Relaxed structures from a DFT study of the aqueous oxidation of the Si-Si bond of SiH2(OH)-Si(SiH3)3 (a cluster model of silicon) by peracetic acid; 3 further explicit waters, multistep oxidation

They can include metastable forms and fragments. Learned potentials proposed many of the starting structures.

The reactants' complex (2 C, 22 H, 7 O and 5 Si atoms, singlet), relaxed in B3LYP-D4 in a continuum of water:
36
pbc="F F F"
O -1.164 -0.876 -0.375
Si -1.372 -0.425 1.207
Si -1.157 1.904 1.304
Si -1.948 2.64 3.386
Si 1.071 2.591 1.043
Si -2.464 2.845 -0.4
O 2.629 0.014 -1.604
O 2.362 -0.624 -0.353
C 2.475 -1.972 -0.403
C 2.21 -2.569 0.944
O 2.74 -2.586 -1.416
O 0.65 -2.33 -3.397
O -0.863 -3.324 -1.317
O 0.143 0.275 -2.406
H -1.082 -1.839 -0.64
H -2.726 -0.826 1.683
H -0.376 -1.094 2.085
H -3.372 2.256 3.57
H -1.154 2.042 4.492
H -1.843 4.12 3.481
H 1.498 2.482 -0.374
H 1.206 4.012 1.462
H 1.978 1.768 1.885
H -1.919 2.473 -1.733
H -3.866 2.358 -0.313
H -2.475 4.329 -0.299
H 1.692 0.194 -1.938
H 1.251 -3.108 0.889
H 2.154 -1.808 1.731
H 3.002 -3.299 1.167
H 1.507 -2.409 -2.938
H 0.412 -1.388 -3.27
H -0.321 -3.06 -2.104
H -0.268 -3.859 -0.77
H -0.396 -0.049 -1.637
H -0.215 1.144 -2.644

The products' complex (2 C, 22 H, 7 O and 5 Si atoms, singlet), relaxed in B3LYP-D4 in a continuum of water:
36
pbc="F F F"
O 2.48 0.997 0.85
Si 1.166 0.969 1.837
Si -0.825 -1.343 1.117
Si -1.316 -2.028 -1.078
Si -2.823 -1.217 2.35
Si 0.557 -2.99 2.081
O -0.079 0.146 1.153
O -0.706 1.109 -1.941
C -1.027 2.147 -1.193
C -2.467 2.155 -0.774
O -0.226 3.023 -0.869
O 2.852 -1.06 -1.001
O 1.769 0.681 -2.764
O 2.496 2.788 -1.115
H 2.53 1.7 0.132
H 0.7 2.343 2.113
H 1.583 0.255 3.063
H -1.687 -3.468 -0.981
H -2.47 -1.302 -1.664
H -0.141 -1.912 -1.978
H -2.545 -0.861 3.768
H -3.735 -0.19 1.78
H -3.513 -2.535 2.318
H 1.859 -3.072 1.364
H -0.128 -4.306 1.974
H 0.831 -2.715 3.517
H 0.265 1.059 -2.21
H -3.115 2.043 -1.656
H -2.707 3.08 -0.238
H -2.654 1.29 -0.119
H 2.751 -0.441 -0.242
H 2.148 -0.055 -2.213
H 2.311 -1.831 -0.773
H 1.817 0.387 -3.687
H 1.535 3.002 -1.062
H 2.514 2.152 -1.86

An intermediate (2 C, 22 H, 7 O and 5 Si atoms, singlet), relaxed in B3LYP-D4 in a continuum of water:
36
pbc="F F F"
O -1.598 -1.675 0.584
Si -0.86 -1.296 -0.93
Si -0.861 0.863 -1.944
Si -2.586 2.082 -0.93
Si -1.512 0.567 -4.178
Si 1.068 2.191 -1.918
O 0.573 -0.568 0.013
O 1.136 -1.522 0.987
C 2.433 -1.341 1.252
C 3.213 -0.349 0.457
O 2.883 -2.026 2.167
O 0.723 -2.439 3.943
O 0.149 1.224 2.058
O -1.061 -0.869 2.931
H -2.493 -2.035 0.491
H -2.147 -1.665 -1.693
H 0.01 -2.365 -1.504
H -3.815 1.251 -0.81
H -2.942 3.308 -1.696
H -2.195 2.51 0.443
H -2.872 -0.03 -4.268
H -0.574 -0.335 -4.901
H -1.539 1.864 -4.908
H 2.234 1.448 -2.467
H 1.411 2.626 -0.538
H 0.893 3.419 -2.744
H 0.317 0.764 1.2
H 3.083 -0.533 -0.618
H 4.27 -0.411 0.741
H 2.828 0.662 0.662
H 1.53 -2.382 3.381
H 1.007 -2.176 4.833
H -0.602 0.02 2.714
H -0.459 1.949 1.845
H -1.293 -1.25 1.996
H -0.354 -1.482 3.349

An intermediate (2 C, 22 H, 7 O and 5 Si atoms, singlet), relaxed in B3LYP-D4 in a continuum of water:
36
pbc="F F F"
O 1.824 -2.003 -0.337
Si 0.182 -0.756 -0.997
Si 1.471 1.163 -0.553
Si 2.445 1.175 1.58
Si 3.212 1.218 -2.125
Si 0.223 3.131 -0.818
O -1.185 0.288 -1.478
O -2.278 -0.53 -1.97
C -3.371 -0.479 -1.185
C -4.492 -1.274 -1.783
O -3.428 0.147 -0.144
O -1.74 0.776 1.989
O -0.51 -1.318 3.252
O 1.766 -2.417 2.263
H 2.736 -1.846 -0.63
H -0.506 -1.539 0.047
H 0.405 -1.451 -2.282
H 3.513 0.149 1.686
H 1.439 0.931 2.644
H 3.059 2.509 1.817
H 4.121 2.367 -1.87
H 2.67 1.347 -3.504
H 4.012 -0.035 -2.054
H 1.09 4.311 -0.55
H -0.31 3.259 -2.199
H -0.915 3.18 0.139
H -0.931 -0.575 2.751
H -4.903 -1.936 -1.007
H -4.169 -1.858 -2.653
H -5.283 -0.57 -2.087
H -2.212 0.601 1.147
H -1.205 1.566 1.825
H -1.211 -1.977 3.359
H 0.923 -2.025 2.613
H 1.705 -3.365 2.458
H 1.854 -2.166 0.655

A reactant or product on its own (12 H, 2 O and 5 Si atoms, singlet), relaxed in B3LYP-D4 in a continuum of water:
19
pbc="F F F"
O 1.618 1.857 -2.08
Si 0.303 2.398 -1.242
O -0.114 1.359 -0.048
Si -0.246 -0.249 0.38
Si 1.344 -1.539 -0.782
Si 0.135 -0.415 2.692
Si -2.408 -1.01 -0.148
H 2.485 1.845 -1.647
H -0.775 2.479 -2.247
H 0.579 3.7 -0.599
H 1.081 -1.533 -2.245
H 2.719 -1.025 -0.544
H 1.271 -2.942 -0.293
H -0.014 -1.833 3.113
H 1.508 0.043 3.035
H -0.841 0.413 3.448
H -2.539 -2.441 0.234
H -3.439 -0.225 0.582
H -2.667 -0.881 -1.608
